Relaxed point defects in LaHSe (P63/mmc)

Each is one defect in a periodic cell, named by the atoms that it adds and removes. Nearby atoms may have rearranged, and its site needn't be the most stable one. Unless it was free, the lattice is the bulk crystal's, which may come from another functional.

One Se vacancy (H16La16Se15, charge +2), loosely relaxed in r2SCAN:
47
Lattice="-6.1854 -3.5711 -8.0733 -6.1854 -3.5711 8.0733 -10.309 3.5711 0" pbc="T T T"
H -8.113 -2.456 -6.227
La -10.281 -1.198 -6.093
H -12.338 -2.396 -6.043
La -14.344 -1.231 -5.976
Se -6.173 -3.562 -4.062
Se -10.322 -3.572 -4.041
Se -12.362 -0.005 -4.04
Se -8.245 -0.002 -4.04
La -20.54 -2.347 -2.103
La -10.321 1.086 -2.106
La -16.484 -2.364 -2.005
La -12.376 -2.412 -1.99
La -8.23 -2.386 -2.015
H -18.538 -1.181 -2.047
H -14.418 -1.193 -2.015
H -10.309 -1.224 -2.041
H -6.181 -1.183 -2.011
La -14.427 1.191 -1.994
H -12.379 -4.919 -1.861
H -12.251 2.446 -1.864
Se -18.579 -3.573 -0.003
Se -14.418 -3.597 -0.005
Se -10.319 -3.594 -0.005
Se -16.494 -0.002 -0.003
Se -12.361 0.016 -0.002
Se -8.259 0.022 0
Se -4.1 -0.002 -0.002
H -10.428 -6.019 1.859
H -10.302 1.341 1.857
H -16.497 -2.391 2.004
H -12.37 -2.351 2.035
H -8.259 -2.384 2.01
La -18.562 -1.195 1.988
La -14.452 -1.189 2.01
La -10.301 -1.168 1.978
La -6.197 -1.212 2.001
H -14.449 1.177 2.041
La -12.356 -4.664 2.1
La -2.137 -1.229 2.096
Se -10.317 -3.569 4.035
Se -12.354 -0.006 4.033
Se -8.248 -0.001 4.033
Se -16.507 -0.013 4.059
La -8.338 -2.341 5.97
H -10.341 -1.179 6.038
La -12.398 -2.376 6.09
H -14.564 -1.119 6.219

One H vacancy (H15La16Se16, charge -1), relaxed in r2SCAN:
47
Lattice="-6.1854 -3.5711 -8.0733 -6.1854 -3.5711 8.0733 -10.309 3.5711 0" pbc="T T T"
H -12.369 -2.383 -6.057
H -8.245 -2.373 -6.05
La -14.433 -1.191 -6.059
La -10.304 -1.195 -6.051
Se -10.318 -3.589 -4.053
Se -12.353 -0.015 -4.05
Se -6.176 -3.557 -4.028
Se -8.242 -0.012 -4.033
La -10.312 -5.954 -2.023
H -12.38 -4.768 -2.022
La -16.506 -2.383 -2.029
La -12.371 -2.383 -2.019
La -8.273 -2.396 -2.022
H -18.568 -1.208 -2.026
H -14.432 -1.215 -2.026
H -10.328 -1.195 -2.017
La -14.42 1.175 -2.013
La -10.315 1.176 -2.015
H -12.355 2.381 -2.02
Se -12.375 -7.138 -0.001
Se -14.436 -3.576 -0.005
Se -10.327 -3.571 0.01
Se -6.193 -3.561 -0.012
Se -18.559 -3.549 0.007
Se -12.375 -0.002 0.002
Se -8.23 0 -0.015
Se -4.142 0.003 -0.018
H -10.311 -5.949 2.014
La -12.364 -4.758 2.037
La -8.249 -4.756 2.009
H -16.501 -2.385 2.015
H -12.376 -2.376 2.016
H -8.241 -2.383 2.007
La -14.427 -1.185 2.014
La -10.312 -1.193 2.014
La -6.18 -1.187 1.994
La -2.065 -1.19 2.016
H -14.431 1.186 2.014
H -10.307 1.191 2.016
Se -10.316 -3.587 4.047
Se -6.191 -3.574 4.036
Se -12.376 -0.002 4.028
Se -8.244 -0.007 4.031
La -12.381 -2.362 6.043
H -10.301 -1.18 6.049
La -8.26 -2.39 6.052
H -14.455 -1.178 6.056

One La vacancy (H16La15Se16, charge -3), relaxed in r2SCAN:
47
Lattice="-6.1854 -3.5711 -8.0733 -6.1854 -3.5711 8.0733 -10.309 3.5711 0" pbc="T T T"
H -8.463 -2.505 -6.057
H -12.366 -2.374 -6.057
La -10.252 -1.195 -6.056
La -14.449 -1.138 -6.058
Se -14.415 -3.572 -4.039
Se -10.349 -3.593 -4.022
Se -16.5 -0.057 -4
Se -12.349 -0.019 -4.021
Se -8.294 0.028 -3.994
La -8.253 -2.38 -2.056
La -4.149 -2.378 -2.077
La -10.322 -5.943 -1.96
H -12.375 -4.758 -1.992
La -16.481 -2.369 -2.02
La -12.378 -2.399 -1.963
H -18.565 -1.197 -2.011
H -14.41 -1.177 -2.02
H -10.326 -1.196 -2.018
H -6.188 -1.192 -2.048
H -2.079 -1.2 -2.023
La -10.303 1.197 -2.021
Se -10.247 -3.537 -0.05
Se -18.538 -3.602 -0.019
Se -6.18 -3.552 0.002
Se -14.487 -3.543 -0.042
Se -12.38 0.031 -0.019
Se -8.229 -0.002 -0.003
Se -4.164 -0.022 -0.02
Se -10.308 3.52 -0.046
La -8.3 -4.768 2.019
H -20.401 -2.503 2.005
H -16.51 -2.37 2.023
H -8.246 -2.375 2.017
H -4.118 -2.376 2.017
H -12.37 -2.127 2.029
La -14.4 -1.229 2.021
La -10.344 -1.227 2.015
La -6.185 -1.186 2.016
La -2.039 -1.137 2.015
H -10.308 1.177 2.011
Se -6.181 -3.549 4.036
Se -10.252 -3.531 4.085
Se -12.391 0.036 4.053
La -12.374 -2.393 5.994
H -10.321 -1.19 6.044
La -8.25 -2.385 6.09
H -14.413 -1.176 6.053

One interstitial Se atom (H16La16Se17, charge -2), loosely relaxed in r2SCAN:
49
Lattice="-6.1854 -3.5711 -8.0733 -6.1854 -3.5711 8.0733 -10.309 3.5711 0" pbc="T T T"
H -8.313 -2.383 -6.113
La -10.285 -1.215 -6.136
H -12.356 -2.415 -6.038
La -14.468 -1.262 -5.693
H -14.464 0.519 -4.427
Se -10.324 -3.61 -4.066
Se -6.542 -3.64 -4.084
Se -12.059 -0.026 -4.098
La -14.439 1.136 -2.367
H -14.426 -1.228 -2.34
H -12.415 2.348 -2.213
La -16.511 -2.406 -2.137
La -12.333 -2.36 -2.116
H -6.188 -1.183 -2.136
H -10.289 -1.136 -2.103
H -12.372 -4.766 -2.012
La -8.276 -2.337 -2.049
La -10.304 1.207 -2.044
La -10.318 -5.942 -1.868
H -8.288 -4.751 -1.943
Se -18.172 -3.695 -0.166
Se -14.434 -3.528 -0.103
Se -10.354 -3.228 -0.137
Se -0.359 -0.121 -0.122
Se -16.404 0.032 -0.122
Se -12.431 0.008 -0.108
Se -4.167 -0.05 -0.09
Se -8.227 0.056 -0.019
Se -20.579 -2.417 1.11
La -12.55 -4.681 1.949
H -8.189 -2.339 1.926
La -14.402 -1.161 1.949
La -10.318 -1.153 1.942
La -6.161 -1.168 1.939
La -2.14 -1.222 1.946
La -18.311 -1.098 1.945
H -16.38 -2.356 1.961
H -4.161 -2.394 1.954
H -12.403 -2.331 1.958
H -10.357 1.16 2.036
Se -10.315 -3.538 3.888
Se -14.436 -3.509 4.012
Se -8.237 -0.165 4.022
Se -16.398 0.045 4.026
Se -12.429 -0.01 4
H -10.27 -1.227 5.886
La -12.345 -2.388 5.993
La -8.275 -2.43 5.988
H -14.405 -1.166 6.112

One interstitial La atom (H16La17Se16, charge +3), loosely relaxed in r2SCAN:
49
Lattice="-6.1854 -3.5711 -8.0733 -6.1854 -3.5711 8.0733 -10.309 3.5711 0" pbc="T T T"
H -8.316 -2.335 -6.051
H -12.748 -2.124 -6.057
La -10.319 -1.115 -6.059
La -14.456 -1.172 -4.59
Se -10.416 -3.493 -4.075
Se -6.452 -3.379 -3.946
Se -12.171 0.168 -3.917
H -14.432 -1.152 -2.311
La -10.361 -5.828 -2.18
H -8.303 -4.763 -2.079
H -12.407 -4.741 -2.021
La -16.557 -2.376 -2.024
La -8.367 -2.404 -2.018
H -10.375 -1.174 -1.969
H -6.218 -1.165 -2.023
H -2.115 -1.186 -1.975
La -10.375 1.196 -2.016
La -12.328 -2.421 -1.865
La -4.171 -2.251 -1.862
Se -12.658 -6.955 -0.09
Se -18.349 -3.414 -0.129
Se -8.253 -0.258 -0.098
Se -10.336 -3.638 0.033
Se -6.201 -3.568 -0.015
Se -14.485 -3.525 -0.008
Se -12.381 0.039 0.034
Se -4.232 0.077 0.037
La -8.281 2.418 0.547
La -12.459 -4.71 2.027
La -8.222 -4.738 2.013
H -20.615 -2.768 2.015
H -12.389 -2.36 2.008
H -8.281 -2.394 2.007
H -16.515 -2.349 2.014
H -4.153 -2.339 2.019
La -14.462 -1.16 2.014
La -10.336 -1.213 2.008
La -6.221 -1.226 2.004
La -2.136 -1.134 2.023
H -10.012 1.403 2.019
Se -10.335 -3.636 3.993
Se -6.21 -3.574 4.04
Se -14.478 -3.519 4.041
Se -12.381 0.038 3.998
Se -8.264 -0.276 4.12
La -12.325 -2.422 5.896
H -10.372 -1.172 6.005
La -8.351 -2.395 6.052
H -14.439 -1.14 6.34

H in place of one La atom (H17La15Se16, charge -2), loosely relaxed in r2SCAN:
48
Lattice="-6.1854 -3.5711 -8.0733 -6.1854 -3.5711 8.0733 -10.309 3.5711 0" pbc="T T T"
H -8.463 -2.535 -6.057
H -12.361 -2.398 -6.057
La -10.253 -1.237 -6.055
La -14.441 -1.15 -6.061
Se -10.336 -3.636 -4.022
Se -16.5 -0.093 -4.001
Se -12.347 -0.045 -4.019
La -8.249 -2.406 -2.078
H -6.185 -1.226 -2.052
La -14.457 1.157 -2.082
H -12.371 -4.793 -1.988
La -20.636 -2.416 -1.957
La -16.486 -2.402 -2.028
La -12.369 -2.429 -1.991
H -18.573 -1.243 -2.026
H -14.413 -1.21 -2.023
H -10.315 -1.224 -2.035
La -10.307 1.16 -2.013
H -12.392 2.33 -2.011
Se -18.535 -3.628 -0.022
Se -14.487 -3.539 -0.024
Se -10.236 -3.534 -0.046
Se -12.377 -0.083 0.042
Se -4.153 -0.063 -0.019
Se -16.501 -0.008 -0.001
Se -8.221 -0.03 0
Se -10.315 3.486 -0.048
H -12.367 -2.753 1.612
H -20.42 -2.516 2.004
H -16.537 -2.393 2.022
H -8.216 -2.394 2.015
La -18.624 -1.232 2.014
La -14.535 -1.215 2.022
La -10.208 -1.217 2.013
La -6.168 -1.203 2.016
H -10.285 1.14 2.009
H -14.44 1.152 2.017
La -12.341 2.395 2.017
H -12.358 -2.767 2.407
Se -6.199 -3.58 4.037
Se -12.385 -0.082 3.989
Se -8.221 -0.03 4.029
Se -14.474 -3.534 4.06
Se -10.253 -3.535 4.068
La -12.361 -2.428 6.019
La -8.252 -2.407 6.105
H -14.417 -1.211 6.055
H -10.313 -1.214 6.056
